Relaxed crystal structures

MoBr2Cl (Pmmn), relaxed in r2SCAN+U+rVV10:
{"group": "Pmmn", "origin": 2, "cell": {"a": 6.347, "b": 11.121, "c": 6.475}, "sites": [["Mo", "4f", -0.0023, 0.25, 0.2422], ["Br", "2a", 0.25, 0.25, 0.9219], ["Br", "2b", 0.25, 0.75, 0.4345], ["Br", "4e", 0.25, 0.0879, 0.398], ["Cl", "4e", 0.25, 0.6, 0.9039]]}

Mo7SeBr16Cl8 (Cm), relaxed in r2SCAN+U+rVV10:
{"group": "Cm", "cell": {"a": 12.894, "b": 22.079, "c": 8.944, "beta": 133.3}, "sites": [["Mo", "2a", 0, 0, 0], ["Mo", "2a", 0.2309, 0, 0.9804], ["Mo", "2a", 0.4674, 0, 0.9639], ["Mo", "4b", 0.009, 0.2504, 0.4598], ["Mo", "4b", 0.2562, 0.2504, 0.4586], ["Se", "2a", 0.73, 0, 0.9778], ["Br", "2a", 0.056, 0, 0.3339], ["Br", "2a", 0.4081, 0, 0.6263], ["Br", "2a", 0.5079, 0, 0.2973], ["Br", "2a", 0.9535, 0, 0.6628], ["Br", "4b", 0.2319, 0.2502, 0.1421], ["Br", "4b", 0.278, 0.0836, 0.8278], ["Br", "4b", 0.286, 0.2516, 0.7795], ["Br", "4b", 0.2963, 0.4197, 0.8515], ["Br", "4b", 0.455, 0.1689, 0.6129], ["Br", "4b", 0.4552, 0.3313, 0.6115], ["Cl", "4b", 0.0641, 0.3255, 0.3156], ["Cl", "4b", 0.0649, 0.1753, 0.317], ["Cl", "4b", 0.1594, 0.4252, 0.1011], ["Cl", "4b", 0.1822, 0.0771, 0.1264]]}

VMo7Br16Cl8 (Cm), relaxed in r2SCAN+U+rVV10:
{"group": "Cm", "cell": {"a": 12.642, "b": 22.211, "c": 8.995, "beta": 133.98}, "sites": [["V", "2a", 0, 0, 0], ["Mo", "2a", 0.2451, 0, 0.9979], ["Mo", "2a", 0.4996, 0, 0.9991], ["Mo", "2a", 0.7489, 0, 0.9996], ["Mo", "4b", 0.0032, 0.2503, 0.4824], ["Mo", "4b", 0.2508, 0.2499, 0.4821], ["Br", "2a", 0.034, 0, 0.3153], ["Br", "2a", 0.4648, 0, 0.6763], ["Br", "2a", 0.5301, 0, 0.3186], ["Br", "2a", 0.9607, 0, 0.6798], ["Br", "4b", 0.2185, 0.2496, 0.1612], ["Br", "4b", 0.2873, 0.2503, 0.8061], ["Br", "4b", 0.2953, 0.081, 0.8424], ["Br", "4b", 0.3025, 0.4201, 0.846], ["Br", "4b", 0.4537, 0.1684, 0.6379], ["Br", "4b", 0.4541, 0.3311, 0.638], ["Cl", "4b", 0.0545, 0.1749, 0.3361], ["Cl", "4b", 0.0551, 0.3254, 0.336], ["Cl", "4b", 0.1891, 0.0737, 0.142], ["Cl", "4b", 0.1965, 0.425, 0.1455]]}

MnMo7Br16Cl8 (Cm), relaxed in r2SCAN+U+rVV10:
{"group": "Cm", "cell": {"a": 12.668, "b": 22.229, "c": 8.984, "beta": 134.12}, "sites": [["Mn", "2a", 0, 0, 0], ["Mo", "2a", 0.2481, 0, 0.0028], ["Mo", "2a", 0.4978, 0, 0.9961], ["Mo", "2a", 0.7446, 0, 0.9931], ["Mo", "4b", 0.2462, 0.2501, 0.4819], ["Mo", "4b", 0.4986, 0.2498, 0.482], ["Br", "2a", 0.0342, 0, 0.3076], ["Br", "2a", 0.4613, 0, 0.6716], ["Br", "2a", 0.5328, 0, 0.3194], ["Br", "2a", 0.9596, 0, 0.6867], ["Br", "4b", 0.2136, 0.25, 0.1604], ["Br", "4b", 0.2829, 0.2501, 0.8066], ["Br", "4b", 0.293, 0.0806, 0.8376], ["Br", "4b", 0.296, 0.419, 0.842], ["Br", "4b", 0.4492, 0.1688, 0.6382], ["Br", "4b", 0.45, 0.3311, 0.6387], ["Cl", "4b", 0.0497, 0.1751, 0.335], ["Cl", "4b", 0.0501, 0.3253, 0.3353], ["Cl", "4b", 0.1953, 0.4253, 0.1448], ["Cl", "4b", 0.1969, 0.0747, 0.1467]]}

Mo7TeBr16Cl8 (Cm), relaxed in r2SCAN+U+rVV10:
{"group": "Cm", "cell": {"a": 12.668, "b": 22.418, "c": 9.039, "beta": 133.9}, "sites": [["Mo", "2a", 0, 0, 0], ["Mo", "2a", 0.252, 0, 0.0024], ["Mo", "2a", 0.5086, 0, 0.0085], ["Mo", "4b", 0.0081, 0.2497, 0.4829], ["Mo", "4b", 0.256, 0.2493, 0.4824], ["Te", "2a", 0.7854, 0, 0.0068], ["Br", "2a", 0.0703, 0, 0.357], ["Br", "2a", 0.4696, 0, 0.682], ["Br", "2a", 0.5353, 0, 0.3244], ["Br", "2a", 0.9673, 0, 0.681], ["Br", "4b", 0.2244, 0.2496, 0.1637], ["Br", "4b", 0.2916, 0.2481, 0.8044], ["Br", "4b", 0.3035, 0.0809, 0.8511], ["Br", "4b", 0.3078, 0.409, 0.8356], ["Br", "4b", 0.4583, 0.3302, 0.6387], ["Br", "4b", 0.4595, 0.1692, 0.6376], ["Cl", "4b", 0.0597, 0.175, 0.3372], ["Cl", "4b", 0.0604, 0.3238, 0.3374], ["Cl", "4b", 0.1956, 0.0741, 0.1439], ["Cl", "4b", 0.198, 0.4236, 0.1556]]}

CrMo7Br16Cl8 (Cm), relaxed in r2SCAN+U+rVV10:
{"group": "Cm", "cell": {"a": 12.638, "b": 22.194, "c": 8.964, "beta": 133.83}, "sites": [["Cr", "2a", 0, 0, 0], ["Mo", "2a", 0.2445, 0, 0.9992], ["Mo", "2a", 0.5001, 0, 0.0012], ["Mo", "2a", 0.7497, 0, 0.0012], ["Mo", "4b", 0.0101, 0.2504, 0.4831], ["Mo", "4b", 0.2577, 0.2499, 0.4826], ["Br", "2a", 0.0346, 0, 0.313], ["Br", "2a", 0.4659, 0, 0.678], ["Br", "2a", 0.529, 0, 0.3204], ["Br", "2a", 0.9607, 0, 0.6832], ["Br", "4b", 0.2261, 0.2494, 0.1615], ["Br", "4b", 0.2935, 0.2505, 0.8071], ["Br", "4b", 0.2959, 0.081, 0.8437], ["Br", "4b", 0.3061, 0.421, 0.8486], ["Br", "4b", 0.46, 0.1681, 0.6383], ["Br", "4b", 0.4605, 0.3311, 0.6388], ["Cl", "4b", 0.0616, 0.1748, 0.3368], ["Cl", "4b", 0.0625, 0.3255, 0.3367], ["Cl", "4b", 0.1852, 0.073, 0.141], ["Cl", "4b", 0.1968, 0.425, 0.1477]]}

WMo7Br16Cl8 (Cm), relaxed in r2SCAN+U+rVV10:
{"group": "Cm", "cell": {"a": 12.676, "b": 22.26, "c": 9.044, "beta": 134.26}, "sites": [["W", "2a", 0, 0, 0], ["Mo", "2a", 0.2475, 0, 0.0005], ["Mo", "2a", 0.5008, 0, 0.0007], ["Mo", "2a", 0.7491, 0, 0.0002], ["Mo", "4b", 0.2446, 0.25, 0.4844], ["Mo", "4b", 0.4969, 0.2501, 0.4846], ["Br", "2a", 0.0348, 0, 0.321], ["Br", "2a", 0.4639, 0, 0.6776], ["Br", "2a", 0.5334, 0, 0.3206], ["Br", "2a", 0.9627, 0, 0.677], ["Br", "4b", 0.2113, 0.25, 0.1641], ["Br", "4b", 0.2819, 0.2499, 0.8078], ["Br", "4b", 0.2968, 0.0809, 0.8451], ["Br", "4b", 0.2972, 0.4188, 0.8442], ["Br", "4b", 0.4484, 0.169, 0.6403], ["Br", "4b", 0.4482, 0.3311, 0.6403], ["Cl", "4b", 0.048, 0.175, 0.3384], ["Cl", "4b", 0.048, 0.3249, 0.3384], ["Cl", "4b", 0.1961, 0.0749, 0.1466], ["Cl", "4b", 0.1976, 0.4251, 0.1463]]}
